Relaxed structures: Sr2PtPd3

In Sr2PtPd3, every Pd atom was replaced by Cu, Zn or Rh. Each began in the structure of Sr2PtPd3, and the atoms and the lattice relaxed within its symmetry.

Sr2PtPd3 (R-3m), relaxed in rev-vdW-DF2 (VASP):
{"group": "R-3m", "cell": {"a": 5.551, "c": 13.539}, "sites": [["Pd", "9d", 0, 0.5, 0.5], ["Pt", "3a", 0, 0, 0], ["Sr", "6c", 0, 0, 0.3743]]}

Sr2PtPd3 (R-3m), relaxed in OFR2 (VASP):
{"group": "R-3m", "cell": {"a": 5.516, "c": 13.461}, "sites": [["Pd", "9d", 0, 0.5, 0.5], ["Pt", "3a", 0, 0, 0], ["Sr", "6c", 0, 0, 0.3742]]}

Sr2PtPd3 (R-3m), relaxed in r2SCAN+SOC (our DFT code):
{"group": "R-3m", "cell": {"a": 5.558, "c": 13.516}, "sites": [["Pd", "9d", 0, 0.5, 0.5], ["Pt", "3a", 0, 0, 0], ["Sr", "6c", 0, 0, 0.374]]}

Sr2PtCu3 (R-3m), relaxed in PBEsol (our DFT code):
{"group": "R-3m", "cell": {"a": 5.397, "c": 13.172}, "sites": [["Cu", "9d", 0, 0.5, 0.5], ["Pt", "3a", 0, 0, 0], ["Sr", "6c", 0, 0, 0.3734]]}

Sr2PtCu3 (R-3m), relaxed in r2SCAN+SOC (our DFT code):
{"group": "R-3m", "cell": {"a": 5.473, "c": 13.221}, "sites": [["Cu", "9d", 0, 0.5, 0.5], ["Pt", "3a", 0, 0, 0], ["Sr", "6c", 0, 0, 0.3728]]}

Sr2PtCu3 (R-3m), relaxed in HSE06 (our DFT code):
{"group": "R-3m", "cell": {"a": 5.562, "c": 13.337}, "sites": [["Cu", "9d", 0, 0.5, 0.5], ["Pt", "3a", 0, 0, 0], ["Sr", "6c", 0, 0, 0.372]]}

Sr2PtZn3 (R-3m), unstable to distortion according to a learned potential, relaxed in PBEsol (our DFT code):
{"group": "R-3m", "cell": {"a": 5.544, "c": 13.795}, "sites": [["Pt", "3a", 0, 0, 0], ["Sr", "6c", 0, 0, 0.3732], ["Zn", "9d", 0, 0.5, 0.5]]}

Sr2PtZn3 (R-3m), unstable to distortion according to a learned potential, relaxed in r2SCAN+SOC (our DFT code):
{"group": "R-3m", "cell": {"a": 5.588, "c": 13.994}, "sites": [["Pt", "3a", 0, 0, 0], ["Sr", "6c", 0, 0, 0.373], ["Zn", "9d", 0, 0.5, 0.5]]}

Sr2PtZn3 (R-3m), unstable to distortion according to a learned potential, relaxed in HSE06 (our DFT code):
{"group": "R-3m", "cell": {"a": 5.635, "c": 14.252}, "sites": [["Pt", "3a", 0, 0, 0], ["Sr", "6c", 0, 0, 0.3731], ["Zn", "9d", 0, 0.5, 0.5]]}

Sr2PtRh3 (R-3m), relaxed in rev-vdW-DF2 (VASP):
{"group": "R-3m", "cell": {"a": 5.437, "c": 13.445}, "sites": [["Pt", "3a", 0, 0, 0], ["Rh", "9d", 0, 0.5, 0.5], ["Sr", "6c", 0, 0, 0.3756]]}

Sr2PtRh3 (R-3m), relaxed in OFR2 (VASP):
{"group": "R-3m", "cell": {"a": 5.405, "c": 13.39}, "sites": [["Pt", "3a", 0, 0, 0], ["Rh", "9d", 0, 0.5, 0.5], ["Sr", "6c", 0, 0, 0.3756]]}

Sr2PtRh3 (R-3m), relaxed in r2SCAN+SOC (our DFT code):
{"group": "R-3m", "cell": {"a": 5.444, "c": 13.419}, "sites": [["Pt", "3a", 0, 0, 0], ["Rh", "9d", 0, 0.5, 0.5], ["Sr", "6c", 0, 0, 0.3756]]}

Sr2PtRh3 (R-3m), relaxed in HSE06 (our DFT code):
{"group": "R-3m", "cell": {"a": 5.43, "c": 13.392}, "sites": [["Pt", "3a", 0, 0, 0], ["Rh", "9d", 0, 0.5, 0.5], ["Sr", "6c", 0, 0, 0.3752]]}

Sr2PtCu3 (R-3m), held on the lattice of Sr2PtPd3, relaxed in r2SCAN (our DFT code):
{"group": "R-3m", "cell": {"a": 5.554, "c": 13.551}, "sites": [["Cu", "9d", 0, 0.5, 0.5], ["Pt", "3a", 0, 0, 0], ["Sr", "6c", 0, 0, 0.3729]]}

Sr2PtCu3 (R-3m), held on the lattice of Sr2PtPd3, relaxed in PBEsol (our DFT code):
{"group": "R-3m", "cell": {"a": 5.503, "c": 13.403}, "sites": [["Cu", "9d", 0, 0.5, 0.5], ["Pt", "3a", 0, 0, 0], ["Sr", "6c", 0, 0, 0.373]]}

Sr2PtCu3 (R-3m), held on the lattice of Sr2PtPd3, relaxed in r2SCAN+SOC (our DFT code):
{"group": "R-3m", "cell": {"a": 5.558, "c": 13.515}, "sites": [["Cu", "9d", 0, 0.5, 0.5], ["Pt", "3a", 0, 0, 0], ["Sr", "6c", 0, 0, 0.3727]]}

Sr2PtCu3 (R-3m), held on the lattice of Sr2PtPd3, relaxed in HSE06 (our DFT code):
{"group": "R-3m", "cell": {"a": 5.572, "c": 13.573}, "sites": [["Cu", "9d", 0, 0.5, 0.5], ["Pt", "3a", 0, 0, 0], ["Sr", "6c", 0, 0, 0.3724]]}
